Relaxed structures from a DFT study of these cases:
- interstitial H in TaB2 (P6/mmm)
- a neutral B vacancy in TaB2 (P6/mmm)
- H trapped at a vacancy of B in TaB2 (P6/mmm)
- a neutral Ta vacancy in TaB2 (P6/mmm)
- H trapped at a vacancy of Ta in TaB2 (P6/mmm)
- H migration by the interstitial mechanism in TaB2 (P6/mmm)

They can include metastable forms, forms that only their symmetry keeps from distorting, and reference structures, such as a clean host or a free molecule. Many lattices were held, and may come from another functional. Learned potentials proposed many of the starting structures, and made any amorphous part.

A perfect crystal (TaB2), loosely relaxed in PBEsol with the lattice free:
{"group": "P6/mmm", "cell": {"a": 3.088, "c": 3.285}, "sites": [["B", "2d", "1/3", "2/3", 0.5], ["Ta", "1a", 0, 0, 0]]}

A perfect crystal (TaB2), loosely relaxed in RPBE with the lattice free:
{"group": "P6/mmm", "cell": {"a": 3.116, "c": 3.341}, "sites": [["B", "2d", "1/3", "2/3", 0.5], ["Ta", "1a", 0, 0, 0]]}

A perfect crystal (TaB2), loosely relaxed in r2SCAN+rVV10 with the lattice free:
{"group": "P6/mmm", "cell": {"a": 3.092, "c": 3.306}, "sites": [["B", "2d", "1/3", "2/3", 0.5], ["Ta", "1a", 0, 0, 0]]}

A perfect crystal (TaB2), loosely relaxed in r2SCAN with the lattice free:
{"group": "P6/mmm", "cell": {"a": 3.094, "c": 3.308}, "sites": [["B", "2d", "1/3", "2/3", 0.5], ["Ta", "1a", 0, 0, 0]]}

A supercell (128 B, 1 H and 64 Ta atoms), relaxed in r2SCAN:
193
Lattice="6.1875 -10.7171 0 -6.1875 -10.7171 0 0 0 -13.2325" pbc="T T T"
B -4.64 -9.823 -11.704
B 0 -19.647 -11.6
B -0.001 -17.859 -11.589
B -1.546 -16.97 -11.58
B 1.547 -16.972 -11.582
B -1.546 -15.181 -11.581
B 1.547 -15.18 -11.58
B -3.094 -14.289 -11.58
B 0 -14.29 -11.58
B 3.094 -14.29 -11.58
B -3.094 -12.504 -11.589
B 0.001 -12.502 -11.58
B 3.093 -12.502 -11.58
B -4.641 -11.613 -11.597
B -1.549 -11.609 -11.584
B 1.547 -11.612 -11.581
B 4.643 -11.609 -11.584
B -1.545 -9.821 -11.588
B 1.547 -9.823 -11.58
B 4.64 -9.822 -11.588
B -3.093 -8.93 -11.6
B -0.001 -8.932 -11.581
B 3.095 -8.932 -11.581
B -3.092 -7.142 -11.589
B -0.002 -7.144 -11.58
B 3.096 -7.144 -11.58
B -1.548 -6.253 -11.58
B 1.547 -6.253 -11.578
B -1.548 -4.464 -11.581
B 1.547 -4.462 -11.579
B 0 -3.572 -11.58
B 0 -1.787 -11.588
H -4.641 -9.814 -9.963
Ta -1.544 -18.756 -9.925
Ta 1.547 -18.724 -9.921
Ta -0.004 -16.07 -9.924
Ta -1.544 -13.4 -9.925
Ta 1.547 -13.397 -9.925
Ta -3.069 -10.731 -9.927
Ta 0.004 -10.716 -9.924
Ta 3.09 -10.716 -9.924
Ta 6.163 -10.731 -9.924
Ta -1.55 -8.039 -9.925
Ta 1.547 -8.037 -9.924
Ta -3.09 -5.353 -9.925
Ta 0 -5.359 -9.924
Ta 3.094 -5.359 -9.925
Ta -1.55 -2.683 -9.925
Ta 1.547 -2.678 -9.924
B 0.001 -19.648 -8.253
B -0.002 -17.86 -8.26
B -1.546 -16.971 -8.269
B 1.547 -16.971 -8.267
B -1.546 -15.18 -8.268
B 1.547 -15.179 -8.268
B -3.094 -14.288 -8.269
B 0 -14.29 -8.268
B 3.094 -14.29 -8.268
B -3.094 -12.503 -8.261
B 0 -12.502 -8.268
B 3.093 -12.502 -8.268
B -4.64 -11.609 -8.256
B -1.55 -11.609 -8.266
B 1.547 -11.612 -8.267
B 4.644 -11.609 -8.266
B -1.547 -9.822 -8.261
B 1.547 -9.823 -8.269
B 4.641 -9.822 -8.261
B -3.095 -8.932 -8.253
B -0.001 -8.932 -8.269
B 3.095 -8.932 -8.269
B -3.092 -7.142 -8.26
B -0.002 -7.144 -8.27
B 3.096 -7.144 -8.27
B -1.548 -6.253 -8.269
B 1.547 -6.253 -8.271
B -1.548 -4.463 -8.268
B 1.547 -4.461 -8.271
B 0 -3.571 -8.269
B 0 -1.786 -8.261
B -4.64 -9.823 -8.146
Ta 1.547 -18.746 -6.592
Ta 0.002 -16.073 -6.611
Ta 3.092 -16.073 -6.61
Ta -1.546 -13.396 -6.611
Ta 1.547 -13.397 -6.617
Ta -3.089 -10.72 -6.586
Ta 0 -10.717 -6.613
Ta 3.093 -10.717 -6.613
Ta 6.182 -10.72 -6.587
Ta -1.544 -8.036 -6.609
Ta 1.547 -8.038 -6.616
Ta 4.638 -8.036 -6.609
Ta 0.001 -5.359 -6.618
Ta 3.093 -5.359 -6.617
Ta -1.548 -2.679 -6.611
Ta 1.547 -2.684 -6.608
B -0.001 -19.648 -4.956
B -0.001 -17.858 -4.956
B -1.548 -16.968 -4.962
B 1.547 -16.965 -4.956
B -1.547 -15.181 -4.961
B 1.547 -15.179 -4.96
B -3.093 -14.293 -4.962
B 0 -14.29 -4.96
B 3.093 -14.29 -4.96
B -3.092 -12.505 -4.956
B 0.002 -12.503 -4.96
B 3.092 -12.503 -4.96
B -4.641 -11.614 -4.956
B -1.543 -11.614 -4.956
B 1.547 -11.611 -4.959
B 4.637 -11.613 -4.956
B -1.544 -9.823 -4.957
B 1.547 -9.822 -4.961
B 4.638 -9.823 -4.957
B -3.093 -8.931 -4.956
B 0.001 -8.931 -4.963
B 3.092 -8.931 -4.963
B -3.092 -7.141 -4.956
B 0 -7.143 -4.961
B 3.093 -7.143 -4.961
B -1.545 -6.251 -4.962
B 1.547 -6.253 -4.964
B -1.547 -4.464 -4.961
B 1.547 -4.465 -4.961
B 0 -3.576 -4.962
B -0.002 -1.788 -4.956
B -4.641 -9.823 -4.945
Ta 1.547 -18.752 -3.306
Ta 0.001 -16.074 -3.308
Ta 3.093 -16.074 -3.309
Ta -1.547 -13.399 -3.309
Ta 1.547 -13.397 -3.308
Ta -3.09 -10.719 -3.309
Ta 0.002 -10.718 -3.308
Ta 3.092 -10.718 -3.308
Ta 6.184 -10.719 -3.308
Ta -1.544 -8.037 -3.308
Ta 1.547 -8.04 -3.309
Ta 4.638 -8.037 -3.309
Ta -0.001 -5.358 -3.308
Ta 3.094 -5.358 -3.309
Ta -1.547 -2.682 -3.309
Ta 1.547 -2.687 -3.308
B -0.002 -19.648 -1.661
B -0.002 -17.857 -1.66
B -1.548 -16.968 -1.655
B 1.547 -16.965 -1.66
B -1.547 -15.181 -1.656
B 1.547 -15.179 -1.657
B -3.093 -14.293 -1.654
B 0 -14.29 -1.657
B 3.093 -14.29 -1.657
B -3.091 -12.505 -1.66
B 0.002 -12.503 -1.656
B 3.092 -12.503 -1.656
B -4.64 -11.614 -1.66
B -1.544 -11.614 -1.661
B 1.547 -11.611 -1.657
B 4.637 -11.614 -1.661
B -4.64 -9.824 -1.671
B -1.544 -9.824 -1.66
B 1.547 -9.822 -1.656
B 4.637 -9.823 -1.66
B -3.092 -8.931 -1.661
B 0.001 -8.931 -1.654
B 3.092 -8.93 -1.654
B -3.092 -7.14 -1.66
B 0.001 -7.143 -1.657
B 3.093 -7.143 -1.657
B -1.545 -6.251 -1.655
B 1.547 -6.253 -1.654
B -1.547 -4.464 -1.656
B 1.547 -4.466 -1.657
B -0.001 -3.576 -1.654
B -0.002 -1.788 -1.66
Ta 1.547 -18.747 -0.028
Ta 0.001 -16.073 -0.007
Ta 3.093 -16.073 -0.006
Ta -1.546 -13.397 -0.004
Ta 1.547 -13.397 0.001
Ta -3.089 -10.72 -0.028
Ta 0.001 -10.717 -0.004
Ta 3.093 -10.717 -0.004
Ta 6.183 -10.72 -0.03
Ta -1.544 -8.036 -0.007
Ta 1.547 -8.038 -0.001
Ta 4.638 -8.036 -0.007
Ta 0.001 -5.359 0
Ta 3.093 -5.359 0.001
Ta -1.548 -2.679 -0.004
Ta 1.547 -2.684 -0.009

A supercell (127 B and 64 Ta atoms), relaxed in r2SCAN:
191
Lattice="6.1875 -10.7171 0 -6.1875 -10.7171 0 0 0 -13.2325" pbc="T T T"
Ta -1.547 -8.037 -13.229
Ta 1.546 -8.037 -13.229
B 0 -19.662 -11.601
B 0 -17.863 -11.586
B -1.544 -16.968 -11.582
B 1.543 -16.968 -11.582
B -1.549 -15.18 -11.584
B 1.548 -15.18 -11.584
B -3.106 -14.282 -11.602
B -0.001 -14.291 -11.581
B 3.105 -14.282 -11.602
B -3.097 -12.499 -11.587
B -0.001 -12.503 -11.58
B 3.096 -12.498 -11.587
B -4.643 -11.611 -11.594
B -1.546 -11.61 -11.581
B 1.546 -11.61 -11.581
B 4.642 -11.611 -11.594
B -4.64 -9.827 -11.589
B -1.544 -9.823 -11.577
B 1.543 -9.823 -11.577
B 4.64 -9.827 -11.589
B -3.095 -8.932 -11.582
B 0 -8.932 -11.578
B 3.094 -8.932 -11.582
B -3.094 -7.144 -11.581
B -0.001 -7.147 -11.576
B 3.094 -7.144 -11.581
B -1.547 -6.252 -11.582
B 1.546 -6.252 -11.582
B -1.543 -4.464 -11.586
B 1.542 -4.464 -11.586
B 0 -3.57 -11.596
B 0 -1.787 -11.622
Ta 0 -16.075 -9.908
Ta -1.548 -13.395 -9.93
Ta 1.548 -13.395 -9.93
Ta -3.096 -10.716 -9.938
Ta 0 -10.716 -9.921
Ta 3.095 -10.716 -9.938
Ta -4.64 -8.039 -9.933
Ta -1.549 -8.036 -9.928
Ta 1.548 -8.036 -9.928
Ta 4.639 -8.039 -9.933
Ta -3.093 -5.356 -9.933
Ta -0.001 -5.357 -9.934
Ta 3.092 -5.356 -9.933
Ta -1.543 -2.677 -9.925
Ta 1.542 -2.677 -9.925
Ta 0 0.001 -9.926
B -0.001 -19.653 -8.271
B 0 -17.865 -8.27
B -1.549 -16.972 -8.271
B 1.548 -16.972 -8.27
B -1.551 -15.179 -8.27
B 1.55 -15.179 -8.27
B -3.097 -14.288 -8.271
B -0.001 -14.291 -8.27
B 3.096 -14.288 -8.27
B -3.096 -12.499 -8.271
B 0 -12.502 -8.27
B 3.095 -12.499 -8.27
B -4.641 -11.61 -8.27
B -1.551 -11.612 -8.27
B 1.55 -11.612 -8.27
B 4.64 -11.61 -8.271
B -4.639 -9.824 -8.27
B -1.548 -9.821 -8.271
B 1.547 -9.821 -8.27
B 4.638 -9.824 -8.271
B -3.096 -8.932 -8.271
B 0 -8.93 -8.271
B 3.095 -8.932 -8.27
B -3.096 -7.141 -8.27
B 0 -7.141 -8.271
B 3.095 -7.141 -8.271
B -1.548 -6.251 -8.271
B 1.547 -6.251 -8.27
B -1.546 -4.465 -8.27
B 1.545 -4.465 -8.27
B -0.001 -3.574 -8.27
B -0.001 -1.784 -8.27
Ta -0.001 -16.075 -6.632
Ta -1.548 -13.395 -6.611
Ta 1.548 -13.395 -6.611
Ta -3.096 -10.716 -6.603
Ta -0.001 -10.716 -6.619
Ta 3.095 -10.717 -6.603
Ta -4.64 -8.039 -6.608
Ta -1.549 -8.036 -6.613
Ta 1.548 -8.036 -6.613
Ta 4.639 -8.039 -6.608
Ta -3.093 -5.357 -6.608
Ta 0 -5.357 -6.607
Ta 3.092 -5.357 -6.608
Ta -1.543 -2.678 -6.616
Ta 1.542 -2.678 -6.616
Ta 0 0 -6.615
B 0 -17.863 -4.955
B -1.544 -16.968 -4.958
B 1.543 -16.968 -4.958
B -1.549 -15.18 -4.957
B 1.548 -15.18 -4.957
B 0 -14.291 -4.959
B -3.096 -12.498 -4.954
B 0 -12.503 -4.961
B 3.096 -12.499 -4.954
B -1.546 -11.61 -4.96
B 1.546 -11.61 -4.96
B -4.64 -9.827 -4.952
B -1.544 -9.823 -4.963
B 1.543 -9.823 -4.963
B 4.639 -9.827 -4.952
B -3.095 -8.932 -4.959
B 0 -8.932 -4.963
B 3.094 -8.932 -4.959
B -3.094 -7.144 -4.959
B -0.001 -7.147 -4.964
B 3.093 -7.144 -4.959
B -1.547 -6.252 -4.958
B 1.546 -6.252 -4.958
B -1.543 -4.464 -4.954
B 1.542 -4.464 -4.955
B -0.001 -19.662 -4.939
B -3.106 -14.282 -4.939
B 3.105 -14.282 -4.939
B -4.643 -11.611 -4.947
B 4.642 -11.611 -4.947
B 0 -3.57 -4.945
B 0 -1.787 -4.919
Ta 0 -16.075 -3.295
Ta -1.542 -13.393 -3.303
Ta 1.541 -13.393 -3.303
Ta -3.09 -10.714 -3.306
Ta 0 -10.717 -3.305
Ta 3.09 -10.714 -3.306
Ta -4.636 -8.035 -3.301
Ta -1.547 -8.038 -3.312
Ta 1.546 -8.037 -3.312
Ta 4.635 -8.035 -3.301
Ta -3.094 -5.364 -3.304
Ta 0 -5.363 -3.307
Ta 3.094 -5.364 -3.304
Ta -1.537 -2.675 -3.277
Ta 1.537 -2.675 -3.278
Ta 0 -0.015 -3.275
B -0.001 -19.652 -1.654
B -0.001 -17.865 -1.654
B -1.549 -16.968 -1.654
B 1.548 -16.968 -1.654
B -1.551 -15.18 -1.654
B 1.55 -15.18 -1.654
B -3.097 -14.287 -1.654
B -0.001 -14.287 -1.654
B 3.096 -14.287 -1.654
B -3.096 -12.497 -1.654
B -0.001 -12.502 -1.654
B 3.095 -12.496 -1.654
B -4.636 -11.608 -1.654
B -1.543 -11.609 -1.654
B 1.542 -11.609 -1.654
B 4.635 -11.608 -1.654
B -4.636 -9.831 -1.654
B -1.548 -9.824 -1.654
B 1.547 -9.824 -1.654
B 4.635 -9.831 -1.654
B -3.092 -8.927 -1.654
B -0.001 -8.932 -1.654
B 3.091 -8.927 -1.654
B -3.092 -7.146 -1.654
B 0 -7.146 -1.654
B 3.091 -7.146 -1.654
B -1.55 -6.257 -1.654
B 1.549 -6.257 -1.654
B -1.539 -4.466 -1.654
B 1.538 -4.466 -1.654
B -0.001 -3.575 -1.654
Ta 0 -16.075 -0.013
Ta -1.542 -13.393 -0.005
Ta 1.542 -13.393 -0.005
Ta -3.091 -10.714 -0.002
Ta 0 -10.717 -0.002
Ta 3.09 -10.714 -0.002
Ta -4.636 -8.036 -0.007
Ta 4.635 -8.036 -0.007
Ta -3.094 -5.363 -0.004
Ta -0.001 -5.363 -0.001
Ta 3.093 -5.364 -0.004
Ta -1.538 -2.675 -0.03
Ta 1.537 -2.675 -0.03
Ta 0 -0.015 -0.033

A supercell (127 B, 1 H and 64 Ta atoms), relaxed in r2SCAN:
192
Lattice="6.1875 -10.7171 0 -6.1875 -10.7171 0 0 0 -13.2325" pbc="T T T"
Ta -1.547 -8.038 -13.226
Ta 1.547 -8.039 -13.226
Ta -3.095 -5.364 -13.224
Ta 3.094 -5.364 -13.224
B 0 -19.664 -11.597
B 0 -17.861 -11.58
B -1.544 -16.969 -11.579
B 1.543 -16.969 -11.579
B -1.546 -15.181 -11.578
B 1.545 -15.181 -11.578
B -3.105 -14.283 -11.596
B 0 -14.292 -11.578
B 3.105 -14.283 -11.596
B -3.1 -12.501 -11.583
B 0 -12.504 -11.579
B 3.099 -12.5 -11.582
B -4.652 -11.617 -11.597
B -1.549 -11.612 -11.581
B 1.548 -11.612 -11.581
B 4.651 -11.616 -11.597
B -4.645 -9.831 -11.584
B -1.545 -9.825 -11.578
B 1.544 -9.825 -11.577
B 4.644 -9.831 -11.584
B -3.096 -8.936 -11.582
B 0 -8.934 -11.577
B 3.096 -8.936 -11.582
B -3.095 -7.144 -11.581
B 0 -7.145 -11.577
B 3.094 -7.144 -11.581
B -1.545 -6.249 -11.581
B 1.545 -6.249 -11.581
B -1.543 -4.458 -11.583
B 1.542 -4.458 -11.583
B 0 -3.561 -11.598
B 0 -1.784 -11.54
Ta 0 -21.431 -9.897
Ta 0 -16.076 -9.908
Ta -1.549 -13.394 -9.929
Ta 1.548 -13.394 -9.929
Ta -3.094 -10.716 -9.933
Ta 0 -10.719 -9.921
Ta 3.093 -10.716 -9.933
Ta -4.641 -8.04 -9.934
Ta -1.55 -8.036 -9.934
Ta 1.549 -8.036 -9.934
Ta 4.64 -8.039 -9.934
Ta -3.093 -5.356 -9.936
Ta 0 -5.358 -9.927
Ta 3.092 -5.355 -9.936
Ta -1.546 -2.679 -9.902
Ta 1.545 -2.679 -9.902
B 0 -19.647 -8.266
B 0 -17.863 -8.269
B -1.55 -16.973 -8.267
B 1.55 -16.973 -8.267
B -1.549 -15.181 -8.268
B 1.549 -15.181 -8.268
B -3.093 -14.292 -8.266
B 0 -14.291 -8.268
B 3.092 -14.292 -8.266
B -3.092 -12.501 -8.266
B 0 -12.502 -8.269
B 3.092 -12.501 -8.266
B -4.639 -11.609 -8.268
B -1.55 -11.612 -8.271
B 1.549 -11.612 -8.271
B 4.638 -11.609 -8.268
B -4.637 -9.821 -8.267
B -1.549 -9.821 -8.272
B 1.548 -9.821 -8.272
B 4.637 -9.821 -8.267
B -3.095 -8.93 -8.27
B 0 -8.93 -8.273
B 3.094 -8.93 -8.27
B -3.095 -7.142 -8.272
B 0 -7.142 -8.273
B 3.095 -7.142 -8.272
B -1.549 -6.253 -8.27
B 1.548 -6.253 -8.27
B -1.549 -4.47 -8.268
B 1.548 -4.47 -8.268
B -0.001 -3.577 -8.266
B 0 -1.786 -8.259
Ta -0.001 -16.076 -6.631
Ta -1.547 -13.396 -6.61
Ta 1.546 -13.396 -6.61
Ta -3.095 -10.717 -6.603
Ta 0 -10.719 -6.625
Ta 3.094 -10.718 -6.603
Ta -4.64 -8.038 -6.605
Ta -1.549 -8.037 -6.613
Ta 1.548 -8.037 -6.612
Ta 4.639 -8.038 -6.605
Ta -3.093 -5.359 -6.602
Ta 0 -5.36 -6.606
Ta 3.093 -5.359 -6.603
Ta -1.546 -2.68 -6.623
Ta 1.545 -2.68 -6.623
Ta 0 0.001 -6.624
B 0 -17.863 -4.956
B -1.544 -16.968 -4.957
B 1.543 -16.968 -4.957
B -1.548 -15.18 -4.957
B 1.547 -15.18 -4.957
B 0 -14.292 -4.96
B -3.097 -12.5 -4.955
B 0 -12.504 -4.961
B 3.096 -12.5 -4.954
B -4.644 -11.612 -4.952
B -1.545 -11.611 -4.963
B 1.544 -11.611 -4.963
B 4.643 -11.613 -4.952
B -4.641 -9.829 -4.955
B -1.542 -9.824 -4.969
B 1.541 -9.824 -4.969
B 4.64 -9.829 -4.955
B -3.093 -8.933 -4.961
B 0 -8.934 -4.968
B 3.093 -8.933 -4.961
B -3.094 -7.145 -4.962
B 0 -7.149 -4.97
B 3.094 -7.145 -4.962
B -1.546 -6.253 -4.96
B 1.546 -6.253 -4.96
B -1.542 -4.462 -4.956
B 1.542 -4.463 -4.956
B 0 -19.663 -4.943
B -3.105 -14.283 -4.943
B 3.104 -14.283 -4.943
B 0 -3.57 -4.95
B 0 -1.787 -4.919
Ta 0 -16.076 -3.292
Ta -1.542 -13.395 -3.305
Ta 1.541 -13.395 -3.305
Ta -3.085 -10.712 -3.317
Ta 0 -10.717 -3.307
Ta 3.084 -10.712 -3.316
Ta -4.637 -8.034 -3.309
Ta -1.545 -8.039 -3.319
Ta 1.544 -8.039 -3.319
Ta 4.636 -8.034 -3.309
Ta -3.095 -5.365 -3.312
Ta 0 -5.371 -3.314
Ta 3.096 -5.365 -3.312
Ta -1.541 -2.677 -3.275
Ta 1.54 -2.678 -3.275
Ta 0 -0.011 -3.271
B 0 -19.647 -1.655
B 0 -17.865 -1.655
B -1.55 -16.971 -1.652
B 1.549 -16.97 -1.652
B -1.551 -15.182 -1.653
B 1.551 -15.182 -1.653
B -3.094 -14.291 -1.655
B 0 -14.289 -1.652
B 3.094 -14.291 -1.655
B -3.09 -12.496 -1.658
B 0 -12.503 -1.656
B 3.09 -12.496 -1.657
B -4.613 -11.594 -1.693
B -1.542 -11.609 -1.656
B 1.541 -11.609 -1.656
B 4.612 -11.594 -1.693
B -4.631 -9.824 -1.659
B -1.548 -9.822 -1.656
B 1.547 -9.822 -1.656
B 4.63 -9.824 -1.659
B -3.091 -8.925 -1.656
B 0 -8.932 -1.655
B 3.09 -8.925 -1.657
B -3.092 -7.146 -1.657
B 0 -7.146 -1.655
B 3.092 -7.146 -1.657
B -1.551 -6.261 -1.655
B 1.551 -6.261 -1.655
B -1.542 -4.475 -1.657
B 1.541 -4.475 -1.658
B 0 -3.607 -1.691
H 0 -1.786 -0.741
Ta 0 -0.015 -0.056
Ta 0 -16.077 -0.014
Ta -1.543 -13.394 0
Ta 1.542 -13.394 0
Ta -3.093 -10.716 -0.004
Ta 0 -10.718 -0.006
Ta 3.091 -10.716 -0.003
Ta -4.636 -8.035 0.001
Ta 4.635 -8.035 0.001
Ta 0 -5.363 -0.003
Ta -1.537 -2.675 -0.049
Ta 1.537 -2.675 -0.049

A supercell (127 B, 1 H and 64 Ta atoms), relaxed in r2SCAN:
192
Lattice="6.1875 -10.7171 0 -6.1875 -10.7171 0 0 0 -13.2325" pbc="T T T"
B 0 -19.663 -11.601
B 0 -17.865 -11.584
B -1.544 -16.97 -11.581
B 1.544 -16.97 -11.581
B -1.547 -15.18 -11.581
B 1.547 -15.18 -11.581
B -3.098 -14.285 -11.589
B 0 -14.291 -11.58
B 3.098 -14.285 -11.589
B -3.094 -12.501 -11.585
B 0 -12.504 -11.58
B 3.094 -12.501 -11.585
B -4.643 -11.608 -11.588
B -1.546 -11.611 -11.581
B 1.545 -11.611 -11.58
B 4.643 -11.609 -11.588
B -4.639 -9.826 -11.586
B -1.544 -9.822 -11.577
B 1.544 -9.822 -11.577
B 4.639 -9.826 -11.586
B -3.093 -8.932 -11.581
B 0 -8.932 -11.578
B 3.093 -8.932 -11.581
B -3.094 -7.144 -11.58
B 0 -7.147 -11.573
B 3.094 -7.144 -11.58
B -1.548 -6.253 -11.581
B 1.547 -6.253 -11.581
B -1.547 -4.466 -11.579
B 1.547 -4.466 -11.579
B 0 -3.569 -11.597
B 0 -1.785 -11.598
Ta 0 -16.076 -9.916
Ta -1.548 -13.396 -9.927
Ta 1.548 -13.396 -9.927
Ta -3.096 -10.716 -9.934
Ta 0 -10.718 -9.924
Ta 3.095 -10.716 -9.934
Ta -4.641 -8.04 -9.929
Ta -1.548 -8.037 -9.925
Ta 1.548 -8.037 -9.925
Ta 4.641 -8.04 -9.928
Ta -3.094 -5.358 -9.929
Ta 0 -5.356 -9.932
Ta 3.093 -5.359 -9.929
Ta -1.543 -2.679 -9.925
Ta 1.543 -2.679 -9.925
Ta 0 0 -9.921
B 0 -19.652 -8.269
B 0 -17.864 -8.27
B -1.548 -16.973 -8.269
B 1.547 -16.973 -8.269
B -1.548 -15.181 -8.27
B 1.548 -15.181 -8.27
B -3.095 -14.289 -8.269
B 0 -14.291 -8.27
B 3.095 -14.289 -8.269
B -3.095 -12.501 -8.27
B 0 -12.503 -8.269
B 3.095 -12.501 -8.27
B -4.641 -11.611 -8.27
B -1.549 -11.612 -8.271
B 1.549 -11.612 -8.271
B 4.64 -11.612 -8.27
B -4.639 -9.825 -8.27
B -1.547 -9.823 -8.27
B 1.547 -9.823 -8.27
B 4.638 -9.825 -8.27
B -3.095 -8.934 -8.269
B 0 -8.932 -8.27
B 3.095 -8.934 -8.269
B -3.096 -7.143 -8.271
B 0 -7.141 -8.271
B 3.096 -7.142 -8.271
B -1.547 -6.252 -8.27
B 1.547 -6.252 -8.27
B -1.546 -4.465 -8.271
B 1.546 -4.465 -8.271
B 0 -3.574 -8.269
B 0 -1.785 -8.268
Ta 0 -16.079 -6.624
Ta -1.549 -13.396 -6.613
Ta 1.548 -13.396 -6.613
Ta -3.094 -10.718 -6.607
Ta 0 -10.717 -6.618
Ta 3.094 -10.717 -6.607
Ta -4.642 -8.04 -6.611
Ta -1.548 -8.038 -6.616
Ta 1.547 -8.038 -6.616
Ta 4.641 -8.041 -6.611
Ta -3.094 -5.36 -6.611
Ta 0 -5.359 -6.607
Ta 3.094 -5.36 -6.611
Ta -1.545 -2.68 -6.614
Ta 1.544 -2.68 -6.614
Ta 0 -0.001 -6.615
B 0 -17.866 -4.955
B -1.545 -16.971 -4.958
B 1.544 -16.971 -4.958
B -1.548 -15.181 -4.959
B 1.548 -15.181 -4.959
B 0 -14.291 -4.962
B -3.093 -12.499 -4.96
B 0 -12.504 -4.963
B 3.093 -12.499 -4.96
B -4.642 -11.611 -4.95
B -1.545 -11.61 -4.962
B 1.545 -11.61 -4.962
B 4.641 -11.611 -4.95
B -4.64 -9.828 -4.953
B -1.544 -9.822 -4.965
B 1.543 -9.822 -4.965
B 4.64 -9.828 -4.952
B -3.094 -8.933 -4.96
B 0 -8.932 -4.964
B 3.093 -8.933 -4.96
B -3.094 -7.146 -4.961
B 0 -7.147 -4.966
B 3.094 -7.146 -4.961
B -1.548 -6.255 -4.963
B 1.548 -6.255 -4.963
B -1.545 -4.467 -4.96
B 1.545 -4.467 -4.96
B 0 -3.573 -4.952
B 0 -19.664 -4.94
B -3.102 -14.284 -4.947
B 3.102 -14.284 -4.946
B 0 -1.788 -4.923
Ta 0 -16.078 -3.302
Ta -4.631 -13.396 -3.304
Ta -1.542 -13.394 -3.305
Ta 1.542 -13.394 -3.305
Ta 4.63 -13.396 -3.303
Ta -3.088 -10.716 -3.308
Ta -0.001 -10.716 -3.311
Ta 3.088 -10.716 -3.308
Ta -4.637 -8.039 -3.301
Ta -1.546 -8.038 -3.311
Ta 1.547 -8.038 -3.311
Ta 4.637 -8.039 -3.301
Ta -3.096 -5.366 -3.306
Ta -0.001 -5.378 -3.326
Ta 3.095 -5.366 -3.305
Ta 0 -0.021 -3.272
B 0 -19.653 -1.655
B 0 -17.864 -1.654
B -1.548 -16.969 -1.654
B 1.547 -16.969 -1.654
B -1.548 -15.181 -1.655
B 1.547 -15.181 -1.655
B -3.09 -14.287 -1.657
B 0 -14.289 -1.655
B 3.09 -14.287 -1.657
B -3.09 -12.495 -1.658
B 0 -12.502 -1.655
B 3.089 -12.495 -1.658
B -4.622 -11.602 -1.662
B -1.539 -11.608 -1.654
B 1.539 -11.608 -1.654
B 4.621 -11.602 -1.662
B -4.634 -9.829 -1.654
B -1.546 -9.823 -1.655
B 1.546 -9.823 -1.655
B 4.634 -9.829 -1.653
B -3.091 -8.927 -1.655
B 0 -8.931 -1.655
B 3.09 -8.927 -1.655
B -3.091 -7.144 -1.654
B 0 -7.144 -1.657
B 3.091 -7.144 -1.654
B -1.548 -6.253 -1.656
B 1.547 -6.253 -1.656
B -1.547 -4.464 -1.653
B 1.546 -4.464 -1.653
B 0 -3.602 -1.678
H -0.001 -2.371 -1.152
Ta 0 -16.076 -0.005
Ta -4.63 -13.386 -0.015
Ta -1.544 -13.394 -0.004
Ta 1.543 -13.393 -0.004
Ta 4.63 -13.386 -0.016
Ta -3.088 -10.712 -0.003
Ta 0 -10.715 0.001
Ta 3.089 -10.712 -0.003
Ta -4.635 -8.035 -0.007
Ta -1.546 -8.034 0.001
Ta 1.545 -8.034 0.001
Ta 4.635 -8.035 -0.007
Ta -3.095 -5.362 -0.002
Ta 0 -5.36 0
Ta 3.095 -5.362 -0.002
Ta 0 -0.011 -0.028
